Relaxed structures from a DFT study of Ir(CH2CHCH2)2 adsorbed on Ir(111) precovered with 3.7 CH3C per nm²

They can include metastable forms and reference structures, such as a clean host or a free molecule. Learned potentials proposed many of the starting structures, and made any amorphous part.

A slab (C18H28Ir151), relaxed in rev-vdW-DF2 with the first 100 atoms held:
197
Lattice="13.643 0 0 -6.8215 11.8152 0 0 0 30" pbc="T T F"
Ir 1.364 0.788 6
Ir 4.093 0.788 6
Ir 6.821 0.788 6
Ir 9.55 0.788 6
Ir 12.279 0.788 6
Ir 0 3.151 6
Ir 2.729 3.151 6
Ir 5.457 3.151 6
Ir 8.186 3.151 6
Ir 10.914 3.151 6
Ir -1.364 5.514 6
Ir 1.364 5.514 6
Ir 4.093 5.514 6
Ir 6.822 5.514 6
Ir 9.55 5.514 6
Ir -2.729 7.877 6
Ir 0 7.877 6
Ir 2.729 7.877 6
Ir 5.457 7.877 6
Ir 8.186 7.877 6
Ir -4.093 10.24 6
Ir -1.364 10.24 6
Ir 1.364 10.24 6
Ir 4.093 10.24 6
Ir 6.822 10.24 6
Ir 0 0 8.228
Ir 2.729 0 8.228
Ir 5.457 0 8.228
Ir 8.186 0 8.228
Ir 10.914 0 8.228
Ir -1.364 2.363 8.228
Ir 1.364 2.363 8.228
Ir 4.093 2.363 8.228
Ir 6.822 2.363 8.228
Ir 9.55 2.363 8.228
Ir -2.729 4.726 8.228
Ir 0 4.726 8.228
Ir 2.729 4.726 8.228
Ir 5.457 4.726 8.228
Ir 8.186 4.726 8.228
Ir -4.093 7.089 8.228
Ir -1.364 7.089 8.228
Ir 1.364 7.089 8.228
Ir 4.093 7.089 8.228
Ir 6.821 7.089 8.228
Ir -5.457 9.452 8.228
Ir -2.729 9.452 8.228
Ir 0 9.452 8.228
Ir 2.729 9.452 8.228
Ir 5.457 9.452 8.228
Ir 0 1.575 10.456
Ir 2.729 1.575 10.456
Ir 5.457 1.575 10.456
Ir 8.186 1.575 10.456
Ir 10.914 1.575 10.456
Ir -1.364 3.938 10.456
Ir 1.364 3.938 10.456
Ir 4.093 3.938 10.456
Ir 6.822 3.938 10.456
Ir 9.55 3.938 10.456
Ir -2.729 6.301 10.456
Ir 0 6.301 10.456
Ir 2.729 6.301 10.456
Ir 5.457 6.301 10.456
Ir 8.186 6.301 10.456
Ir -4.093 8.665 10.456
Ir -1.364 8.665 10.456
Ir 1.364 8.665 10.456
Ir 4.093 8.665 10.456
Ir 6.821 8.665 10.456
Ir -5.457 11.027 10.456
Ir -2.729 11.027 10.456
Ir 0 11.027 10.456
Ir 2.729 11.027 10.456
Ir 5.457 11.027 10.456
Ir 1.364 0.788 12.684
Ir 4.093 0.788 12.684
Ir 6.821 0.788 12.684
Ir 9.55 0.788 12.684
Ir 12.279 0.788 12.684
Ir 0 3.151 12.684
Ir 2.729 3.151 12.684
Ir 5.457 3.151 12.684
Ir 8.186 3.151 12.684
Ir 10.914 3.151 12.684
Ir -1.364 5.514 12.684
Ir 1.364 5.514 12.684
Ir 4.093 5.514 12.684
Ir 6.822 5.514 12.684
Ir 9.55 5.514 12.684
Ir -2.729 7.877 12.684
Ir 0 7.877 12.684
Ir 2.729 7.877 12.684
Ir 5.457 7.877 12.684
Ir 8.186 7.877 12.684
Ir -4.093 10.24 12.684
Ir -1.364 10.24 12.684
Ir 1.364 10.24 12.684
Ir 4.093 10.24 12.684
Ir 6.822 10.24 12.684
Ir 8.183 0.015 14.895
Ir 10.917 0 14.879
Ir -1.36 2.367 14.895
Ir 1.367 2.362 14.883
Ir 4.091 2.362 14.919
Ir 6.819 2.361 14.918
Ir 9.538 2.362 14.898
Ir -2.733 4.745 14.909
Ir 0.002 4.736 14.93
Ir 2.715 4.717 14.868
Ir 5.462 4.717 14.904
Ir 8.193 4.731 14.882
Ir -1.351 7.08 14.918
Ir 1.358 7.079 14.91
Ir 4.086 7.082 14.893
Ir 6.835 7.081 14.9
Ir 9.544 7.079 14.924
Ir -0.006 9.449 14.899
Ir 2.725 9.45 14.908
Ir 8.186 9.449 14.871
Ir -2.729 9.461 14.903
Ir 5.45 9.457 14.9
Ir -4.093 11.81 14.898
Ir -1.371 11.811 14.875
Ir 6.821 11.812 14.903
Ir -0.014 1.564 17.146
Ir 8.22 1.557 17.063
Ir -1.393 3.919 17.064
Ir 1.392 3.958 17.148
Ir 2.785 6.239 17.095
Ir 5.437 6.362 17.079
Ir 4.098 8.634 17.069
Ir -1.371 8.669 17.061
Ir 1.353 8.71 17.1
Ir -5.46 11.02 17.144
Ir -2.72 11.042 17.149
Ir 2.706 1.542 17.161
Ir 10.918 1.622 17.158
Ir 9.574 3.914 17.174
Ir 4.127 3.958 17.172
Ir -2.683 6.344 17.16
Ir 8.176 6.277 17.151
Ir -4.059 8.643 17.16
Ir 6.78 8.636 17.166
Ir 0.038 11.014 17.166
Ir 2.687 11.008 17.17
Ir 5.459 11.022 17.159
Ir 5.453 1.591 17.257
Ir 6.81 3.92 17.256
Ir 0.011 6.288 17.311
C 10.901 0.011 18.402
C 1.344 2.369 18.407
C 8.187 9.426 18.398
C 5.395 3.183 18.535
C 8.239 4.739 18.464
C -1.341 11.743 18.454
C -2.196 6.379 19.226
Ir 1.676 7.273 19.233
H -0.819 4.729 19.322
C -0.808 5.839 19.296
H -2.274 7.404 19.617
H -2.921 5.721 19.724
C 10.943 0.052 19.896
C 1.304 2.373 19.9
H 4.14 8.226 19.874
C 8.191 9.43 19.891
C -1.353 11.605 19.939
C 5.269 3.224 20.017
C 8.232 4.78 19.954
H 2.064 9.823 19.988
H 11.817 0.633 20.235
H -1.376 10.538 20.217
H 10.031 0.528 20.295
H 1.37 1.343 20.289
H 4.363 2.684 20.336
H 0.361 2.819 20.26
H 2.142 2.962 20.309
H 7.298 5.239 20.316
H 9.068 5.377 20.349
C 0.141 6.393 20.297
H 8.198 8.397 20.278
H 7.293 9.943 20.276
H -4.557 9.953 20.27
H 4.198 10.849 20.314
H 6.37 0.246 20.384
H 4.577 0.277 20.369
H 8.312 3.761 20.371
H 5.19 4.265 20.372
C 3.491 7.509 20.389
H 6.137 2.753 20.507
C 1.588 9.005 20.533
H 3.988 6.58 20.681
H 0.671 5.604 20.865
H -0.331 7.107 20.995
H 0.609 9.246 20.959
C 2.356 7.963 21.131
H 1.978 7.399 21.988

A slab (C18H28Ir151), relaxed in rev-vdW-DF2 with the first 100 atoms held:
197
Lattice="13.643 0 0 -6.8215 11.8152 0 0 0 30" pbc="T T F"
Ir 1.364 0.788 6
Ir 4.093 0.788 6
Ir 6.821 0.788 6
Ir 9.55 0.788 6
Ir 12.279 0.788 6
Ir 0 3.151 6
Ir 2.729 3.151 6
Ir 5.457 3.151 6
Ir 8.186 3.151 6
Ir 10.914 3.151 6
Ir -1.364 5.514 6
Ir 1.364 5.514 6
Ir 4.093 5.514 6
Ir 6.822 5.514 6
Ir 9.55 5.514 6
Ir -2.729 7.877 6
Ir 0 7.877 6
Ir 2.729 7.877 6
Ir 5.457 7.877 6
Ir 8.186 7.877 6
Ir -4.093 10.24 6
Ir -1.364 10.24 6
Ir 1.364 10.24 6
Ir 4.093 10.24 6
Ir 6.822 10.24 6
Ir 0 0 8.228
Ir 2.729 0 8.228
Ir 5.457 0 8.228
Ir 8.186 0 8.228
Ir 10.914 0 8.228
Ir -1.364 2.363 8.228
Ir 1.364 2.363 8.228
Ir 4.093 2.363 8.228
Ir 6.822 2.363 8.228
Ir 9.55 2.363 8.228
Ir -2.729 4.726 8.228
Ir 0 4.726 8.228
Ir 2.729 4.726 8.228
Ir 5.457 4.726 8.228
Ir 8.186 4.726 8.228
Ir -4.093 7.089 8.228
Ir -1.364 7.089 8.228
Ir 1.364 7.089 8.228
Ir 4.093 7.089 8.228
Ir 6.821 7.089 8.228
Ir -5.457 9.452 8.228
Ir -2.729 9.452 8.228
Ir 0 9.452 8.228
Ir 2.729 9.452 8.228
Ir 5.457 9.452 8.228
Ir 0 1.575 10.456
Ir 2.729 1.575 10.456
Ir 5.457 1.575 10.456
Ir 8.186 1.575 10.456
Ir 10.914 1.575 10.456
Ir -1.364 3.938 10.456
Ir 1.364 3.938 10.456
Ir 4.093 3.938 10.456
Ir 6.822 3.938 10.456
Ir 9.55 3.938 10.456
Ir -2.729 6.301 10.456
Ir 0 6.301 10.456
Ir 2.729 6.301 10.456
Ir 5.457 6.301 10.456
Ir 8.186 6.301 10.456
Ir -4.093 8.665 10.456
Ir -1.364 8.665 10.456
Ir 1.364 8.665 10.456
Ir 4.093 8.665 10.456
Ir 6.821 8.665 10.456
Ir -5.457 11.027 10.456
Ir -2.729 11.027 10.456
Ir 0 11.027 10.456
Ir 2.729 11.027 10.456
Ir 5.457 11.027 10.456
Ir 1.364 0.788 12.684
Ir 4.093 0.788 12.684
Ir 6.821 0.788 12.684
Ir 9.55 0.788 12.684
Ir 12.279 0.788 12.684
Ir 0 3.151 12.684
Ir 2.729 3.151 12.684
Ir 5.457 3.151 12.684
Ir 8.186 3.151 12.684
Ir 10.914 3.151 12.684
Ir -1.364 5.514 12.684
Ir 1.364 5.514 12.684
Ir 4.093 5.514 12.684
Ir 6.822 5.514 12.684
Ir 9.55 5.514 12.684
Ir -2.729 7.877 12.684
Ir 0 7.877 12.684
Ir 2.729 7.877 12.684
Ir 5.457 7.877 12.684
Ir 8.186 7.877 12.684
Ir -4.093 10.24 12.684
Ir -1.364 10.24 12.684
Ir 1.364 10.24 12.684
Ir 4.093 10.24 12.684
Ir 6.822 10.24 12.684
Ir -1.359 2.374 14.912
Ir 1.359 2.364 14.907
Ir 4.104 2.365 14.892
Ir 6.82 2.375 14.898
Ir 9.551 2.361 14.871
Ir -2.719 4.722 14.892
Ir 0 4.723 14.884
Ir 2.728 4.741 14.892
Ir 5.457 4.724 14.881
Ir 8.178 4.727 14.893
Ir -4.093 7.108 14.911
Ir -1.358 7.091 14.909
Ir 1.366 7.091 14.919
Ir 4.09 7.092 14.919
Ir 6.815 7.09 14.907
Ir -5.439 9.446 14.904
Ir 0.006 9.441 14.914
Ir 5.453 9.445 14.912
Ir -2.75 9.454 14.906
Ir 2.727 9.462 14.877
Ir -6.813 11.808 14.903
Ir -4.094 11.811 14.908
Ir -1.372 11.807 14.895
Ir 1.376 11.806 14.899
Ir 4.085 11.806 14.902
Ir -0.012 1.546 17.082
Ir 5.478 1.549 17.056
Ir 2.741 1.601 17.123
Ir -2.779 6.282 17.069
Ir 2.729 6.262 17.069
Ir 8.239 6.279 17.068
Ir -5.497 11.007 17.102
Ir -2.694 11.003 17.108
Ir 2.727 10.992 17.133
Ir -0.029 11.084 17.076
Ir 5.48 11.084 17.079
Ir 10.949 1.55 17.173
Ir 8.154 1.554 17.158
Ir -1.354 3.948 17.151
Ir 1.403 3.914 17.174
Ir 4.052 3.914 17.17
Ir 6.814 3.939 17.154
Ir 9.548 3.97 17.16
Ir -4.097 8.661 17.193
Ir -1.358 8.661 17.171
Ir 6.803 8.654 17.178
Ir -0.003 6.318 17.273
Ir 5.459 6.317 17.259
Ir 1.354 8.655 17.28
Ir 4.095 8.654 17.277
C 9.55 2.356 18.395
C 0.016 4.646 18.46
C 5.441 4.646 18.454
C -0.076 7.914 18.544
C 5.509 7.9 18.546
C 2.726 9.529 18.519
Ir -4.266 11.808 19.2
C -4.108 8.582 19.348
H 8.701 7.896 19.575
H -3.171 8.069 19.602
H 4.835 1.386 19.699
C 9.541 2.364 19.888
C -0.016 4.512 19.945
C 5.453 4.522 19.941
H 7.286 10.18 19.855
C 5.588 7.914 20.032
C -0.197 7.97 20.026
C 2.724 9.714 19.996
H 2.521 2.549 20.066
H -0.075 3.448 20.226
H 5.476 3.461 20.239
C -4.24 9.824 20.177
C 4.4 0.554 20.262
H 9.543 1.332 20.277
H 8.641 2.88 20.263
H 10.433 2.887 20.273
H 1.828 10.276 20.307
H 3.612 10.286 20.311
H 0.892 4.945 20.399
H -0.898 5.028 20.36
H 4.55 4.982 20.379
H 6.342 5.017 20.366
H 6.523 7.443 20.378
H -1.114 7.454 20.358
H 5.564 8.944 20.419
H -0.252 9.017 20.369
C -5.473 10.499 20.411
H 4.742 7.362 20.474
H 0.664 7.486 20.517
H 2.728 8.745 20.524
H -1.725 11.559 20.492
C 2.251 1.633 20.599
H -3.475 9.897 20.962
C 3.262 0.756 21.09
H 1.287 1.655 21.114
H -5.683 10.941 21.391
H 3.071 0.105 21.948

A slab (C18H28Ir151), relaxed in rev-vdW-DF2 with the first 100 atoms held:
197
Lattice="13.643 0 0 -6.8215 11.8152 0 0 0 30" pbc="T T F"
Ir 1.364 0.788 6
Ir 4.093 0.788 6
Ir 6.821 0.788 6
Ir 9.55 0.788 6
Ir 12.279 0.788 6
Ir 0 3.151 6
Ir 2.729 3.151 6
Ir 5.457 3.151 6
Ir 8.186 3.151 6
Ir 10.914 3.151 6
Ir -1.364 5.514 6
Ir 1.364 5.514 6
Ir 4.093 5.514 6
Ir 6.822 5.514 6
Ir 9.55 5.514 6
Ir -2.729 7.877 6
Ir 0 7.877 6
Ir 2.729 7.877 6
Ir 5.457 7.877 6
Ir 8.186 7.877 6
Ir -4.093 10.24 6
Ir -1.364 10.24 6
Ir 1.364 10.24 6
Ir 4.093 10.24 6
Ir 6.822 10.24 6
Ir 0 0 8.228
Ir 2.729 0 8.228
Ir 5.457 0 8.228
Ir 8.186 0 8.228
Ir 10.914 0 8.228
Ir -1.364 2.363 8.228
Ir 1.364 2.363 8.228
Ir 4.093 2.363 8.228
Ir 6.822 2.363 8.228
Ir 9.55 2.363 8.228
Ir -2.729 4.726 8.228
Ir 0 4.726 8.228
Ir 2.729 4.726 8.228
Ir 5.457 4.726 8.228
Ir 8.186 4.726 8.228
Ir -4.093 7.089 8.228
Ir -1.364 7.089 8.228
Ir 1.364 7.089 8.228
Ir 4.093 7.089 8.228
Ir 6.821 7.089 8.228
Ir -5.457 9.452 8.228
Ir -2.729 9.452 8.228
Ir 0 9.452 8.228
Ir 2.729 9.452 8.228
Ir 5.457 9.452 8.228
Ir 0 1.575 10.456
Ir 2.729 1.575 10.456
Ir 5.457 1.575 10.456
Ir 8.186 1.575 10.456
Ir 10.914 1.575 10.456
Ir -1.364 3.938 10.456
Ir 1.364 3.938 10.456
Ir 4.093 3.938 10.456
Ir 6.822 3.938 10.456
Ir 9.55 3.938 10.456
Ir -2.729 6.301 10.456
Ir 0 6.301 10.456
Ir 2.729 6.301 10.456
Ir 5.457 6.301 10.456
Ir 8.186 6.301 10.456
Ir -4.093 8.665 10.456
Ir -1.364 8.665 10.456
Ir 1.364 8.665 10.456
Ir 4.093 8.665 10.456
Ir 6.821 8.665 10.456
Ir -5.457 11.027 10.456
Ir -2.729 11.027 10.456
Ir 0 11.027 10.456
Ir 2.729 11.027 10.456
Ir 5.457 11.027 10.456
Ir 1.364 0.788 12.684
Ir 4.093 0.788 12.684
Ir 6.821 0.788 12.684
Ir 9.55 0.788 12.684
Ir 12.279 0.788 12.684
Ir 0 3.151 12.684
Ir 2.729 3.151 12.684
Ir 5.457 3.151 12.684
Ir 8.186 3.151 12.684
Ir 10.914 3.151 12.684
Ir -1.364 5.514 12.684
Ir 1.364 5.514 12.684
Ir 4.093 5.514 12.684
Ir 6.822 5.514 12.684
Ir 9.55 5.514 12.684
Ir -2.729 7.877 12.684
Ir 0 7.877 12.684
Ir 2.729 7.877 12.684
Ir 5.457 7.877 12.684
Ir 8.186 7.877 12.684
Ir -4.093 10.24 12.684
Ir -1.364 10.24 12.684
Ir 1.364 10.24 12.684
Ir 4.093 10.24 12.684
Ir 6.822 10.24 12.684
Ir 0.003 -0.001 14.908
Ir 5.464 0.003 14.912
Ir 8.188 0.014 14.887
Ir -1.356 2.362 14.898
Ir 1.365 2.362 14.88
Ir 4.092 2.374 14.897
Ir 6.82 2.354 14.883
Ir 9.539 2.361 14.898
Ir -2.728 4.745 14.9
Ir 0.001 4.741 14.922
Ir 2.727 4.721 14.897
Ir 5.465 4.725 14.906
Ir 8.184 4.725 14.91
Ir -4.09 7.097 14.893
Ir -1.362 7.078 14.906
Ir 1.349 7.088 14.915
Ir 4.077 7.088 14.889
Ir 6.832 7.087 14.902
Ir -5.456 9.448 14.88
Ir -0.003 9.444 14.904
Ir -2.731 9.456 14.92
Ir 2.731 9.451 14.906
Ir 5.446 9.453 14.897
Ir -4.105 11.81 14.88
Ir 4.09 11.813 14.874
Ir -1.385 3.903 17.05
Ir 0.006 1.561 17.149
Ir 8.177 1.569 17.142
Ir 10.908 1.613 17.148
Ir 4.064 3.938 17.066
Ir 9.606 3.918 17.07
Ir -2.74 6.329 17.137
Ir 2.766 6.262 17.091
Ir 4.119 8.614 17.063
Ir 1.398 8.674 17.12
Ir -5.449 11.026 17.134
Ir 2.795 1.521 17.16
Ir 5.437 1.601 17.176
Ir 1.38 3.951 17.158
Ir 8.194 6.245 17.183
Ir 5.455 6.299 17.192
Ir -4.094 8.619 17.161
Ir -1.386 8.686 17.162
Ir 6.775 8.677 17.169
Ir 0.03 10.98 17.182
Ir 2.675 11.006 17.163
Ir 5.457 11.021 17.155
Ir -2.703 11.051 17.195
Ir 6.824 3.95 17.266
Ir -0.031 6.263 17.296
C 10.899 0.011 18.393
C 1.397 2.341 18.391
C 8.186 9.44 18.402
C 6.829 2.298 18.464
C 6.819 5.573 18.505
C -1.354 10.242 18.471
C -2.337 6.233 19.219
H -0.895 4.63 19.282
C -0.926 5.74 19.274
Ir 1.562 7.16 19.251
H -3.056 5.524 19.661
H -2.458 7.229 19.667
C 10.932 0.093 19.885
C 6.869 2.184 19.95
C 1.408 2.329 19.885
H 3.602 8.792 19.904
C -5.446 9.484 19.894
C 6.843 5.67 19.992
H 3.969 6.279 20.047
C -1.352 10.208 19.962
H 11.772 0.731 20.206
H 6.935 1.125 20.248
H 9.994 0.531 20.267
H 1.38 1.291 20.26
H 2.323 2.813 20.267
H 0.531 2.867 20.285
C -0.001 6.303 20.296
H 6.745 6.721 20.309
H 8.302 8.469 20.313
H -2.201 9.611 20.338
H -0.417 9.756 20.335
H 7.26 9.927 20.273
H -4.602 10.098 20.252
H 4.242 10.911 20.334
H 5.961 2.619 20.401
H 7.75 2.712 20.354
H 6.011 5.099 20.438
H 7.79 5.271 20.395
C 2.648 8.617 20.412
H -1.442 11.227 20.375
C 3.008 6.241 20.567
H 2.101 9.524 20.684
H -0.452 7.152 20.844
H 2.738 5.262 20.973
H 0.372 5.552 21.013
C 2.461 7.417 21.165
H 1.777 7.369 22.016

A slab (C18H28Ir151), relaxed in rev-vdW-DF2 with the first 100 atoms held:
197
Lattice="13.643 0 0 -6.8215 11.8152 0 0 0 30" pbc="T T F"
Ir 1.364 0.788 6
Ir 4.093 0.788 6
Ir 6.821 0.788 6
Ir 9.55 0.788 6
Ir 12.279 0.788 6
Ir 0 3.151 6
Ir 2.729 3.151 6
Ir 5.457 3.151 6
Ir 8.186 3.151 6
Ir 10.914 3.151 6
Ir -1.364 5.514 6
Ir 1.364 5.514 6
Ir 4.093 5.514 6
Ir 6.822 5.514 6
Ir 9.55 5.514 6
Ir -2.729 7.877 6
Ir 0 7.877 6
Ir 2.729 7.877 6
Ir 5.457 7.877 6
Ir 8.186 7.877 6
Ir -4.093 10.24 6
Ir -1.364 10.24 6
Ir 1.364 10.24 6
Ir 4.093 10.24 6
Ir 6.822 10.24 6
Ir 0 0 8.228
Ir 2.729 0 8.228
Ir 5.457 0 8.228
Ir 8.186 0 8.228
Ir 10.914 0 8.228
Ir -1.364 2.363 8.228
Ir 1.364 2.363 8.228
Ir 4.093 2.363 8.228
Ir 6.822 2.363 8.228
Ir 9.55 2.363 8.228
Ir -2.729 4.726 8.228
Ir 0 4.726 8.228
Ir 2.729 4.726 8.228
Ir 5.457 4.726 8.228
Ir 8.186 4.726 8.228
Ir -4.093 7.089 8.228
Ir -1.364 7.089 8.228
Ir 1.364 7.089 8.228
Ir 4.093 7.089 8.228
Ir 6.821 7.089 8.228
Ir -5.457 9.452 8.228
Ir -2.729 9.452 8.228
Ir 0 9.452 8.228
Ir 2.729 9.452 8.228
Ir 5.457 9.452 8.228
Ir 0 1.575 10.456
Ir 2.729 1.575 10.456
Ir 5.457 1.575 10.456
Ir 8.186 1.575 10.456
Ir 10.914 1.575 10.456
Ir -1.364 3.938 10.456
Ir 1.364 3.938 10.456
Ir 4.093 3.938 10.456
Ir 6.822 3.938 10.456
Ir 9.55 3.938 10.456
Ir -2.729 6.301 10.456
Ir 0 6.301 10.456
Ir 2.729 6.301 10.456
Ir 5.457 6.301 10.456
Ir 8.186 6.301 10.456
Ir -4.093 8.665 10.456
Ir -1.364 8.665 10.456
Ir 1.364 8.665 10.456
Ir 4.093 8.665 10.456
Ir 6.821 8.665 10.456
Ir -5.457 11.027 10.456
Ir -2.729 11.027 10.456
Ir 0 11.027 10.456
Ir 2.729 11.027 10.456
Ir 5.457 11.027 10.456
Ir 1.364 0.788 12.684
Ir 4.093 0.788 12.684
Ir 6.821 0.788 12.684
Ir 9.55 0.788 12.684
Ir 12.279 0.788 12.684
Ir 0 3.151 12.684
Ir 2.729 3.151 12.684
Ir 5.457 3.151 12.684
Ir 8.186 3.151 12.684
Ir 10.914 3.151 12.684
Ir -1.364 5.514 12.684
Ir 1.364 5.514 12.684
Ir 4.093 5.514 12.684
Ir 6.822 5.514 12.684
Ir 9.55 5.514 12.684
Ir -2.729 7.877 12.684
Ir 0 7.877 12.684
Ir 2.729 7.877 12.684
Ir 5.457 7.877 12.684
Ir 8.186 7.877 12.684
Ir -4.093 10.24 12.684
Ir -1.364 10.24 12.684
Ir 1.364 10.24 12.684
Ir 4.093 10.24 12.684
Ir 6.822 10.24 12.684
Ir 5.452 0.002 14.879
Ir 8.185 0 14.921
Ir 6.826 2.344 14.869
Ir -1.366 2.369 14.937
Ir 1.355 2.369 14.889
Ir 4.095 2.354 14.898
Ir 9.552 2.353 14.89
Ir -2.72 4.729 14.909
Ir -0.015 4.725 14.913
Ir 2.735 4.73 14.912
Ir 5.455 4.731 14.901
Ir 8.18 4.733 14.906
Ir -4.093 7.095 14.897
Ir -1.371 7.081 14.907
Ir 1.369 7.087 14.884
Ir 4.09 7.099 14.873
Ir 6.832 7.093 14.917
Ir -2.729 9.457 14.898
Ir 0.002 9.456 14.909
Ir 2.731 9.451 14.921
Ir 5.457 9.453 14.894
Ir 8.183 9.45 14.873
Ir -4.086 11.807 14.901
Ir 4.096 11.814 14.876
Ir 6.805 11.809 14.905
Ir 0.022 1.576 17.103
Ir 2.698 1.59 17.071
Ir 8.168 1.66 17.061
Ir 4.059 3.886 17.075
Ir 9.572 3.897 17.053
Ir 1.374 3.985 17.101
Ir -2.733 6.302 17.142
Ir 0.031 6.348 17.07
Ir -1.405 8.63 17.075
Ir 4.133 8.63 17.148
Ir -2.719 11.044 17.148
Ir 5.436 11.03 17.146
Ir 5.457 1.627 17.161
Ir 10.883 1.599 17.163
Ir 6.796 3.924 17.193
Ir 2.703 6.303 17.15
Ir 8.18 6.262 17.176
Ir -4.05 8.648 17.16
Ir 1.324 8.687 17.19
Ir 6.824 8.707 17.151
Ir -5.457 11.089 17.157
Ir 5.472 6.282 17.256
Ir 0.007 11.037 17.264
Ir 2.702 11.017 17.257
Ir -1.372 3.95 17.378
C -5.425 9.476 18.395
C 10.959 0.044 18.454
C 5.398 0.067 18.455
C 6.873 5.467 18.5
C 4.037 7.09 18.457
C 1.346 10.188 18.543
C -2.512 5.988 19.234
Ir 0.301 3.056 19.271
H 10.573 3.912 19.438
C -2.165 4.54 19.354
H -1.716 6.648 19.612
H -3.475 6.247 19.704
C 5.29 0.147 19.94
C 11.064 0.117 19.94
H 2.088 1.15 19.915
H 2.834 3.647 19.935
C 3.952 7.122 19.945
C -5.414 9.475 19.889
C 6.966 5.402 19.987
C 1.34 10.093 20.028
H 4.381 0.701 20.229
H 11.96 0.697 20.219
C -1.122 4.123 20.33
H 7.899 4.899 20.289
H 2.987 7.547 20.265
H 8.286 8.441 20.272
H 7.31 9.944 20.28
H -4.542 10.033 20.27
H 10.18 0.619 20.37
H 6.159 0.676 20.366
H 6.12 4.832 20.407
H 4.031 6.104 20.361
H 6.957 6.413 20.427
H 4.768 7.734 20.368
H 0.472 9.507 20.372
H 2.255 9.599 20.389
H 4.324 10.923 20.379
H -1.584 10.953 20.383
C 1.212 1.504 20.468
C 1.908 3.821 20.495
H 1.289 11.094 20.488
H 0.552 0.708 20.823
H -0.634 4.977 20.833
H 1.784 4.84 20.873
H -1.509 3.413 21.084
C 1.245 2.75 21.165
H 0.61 2.931 22.035
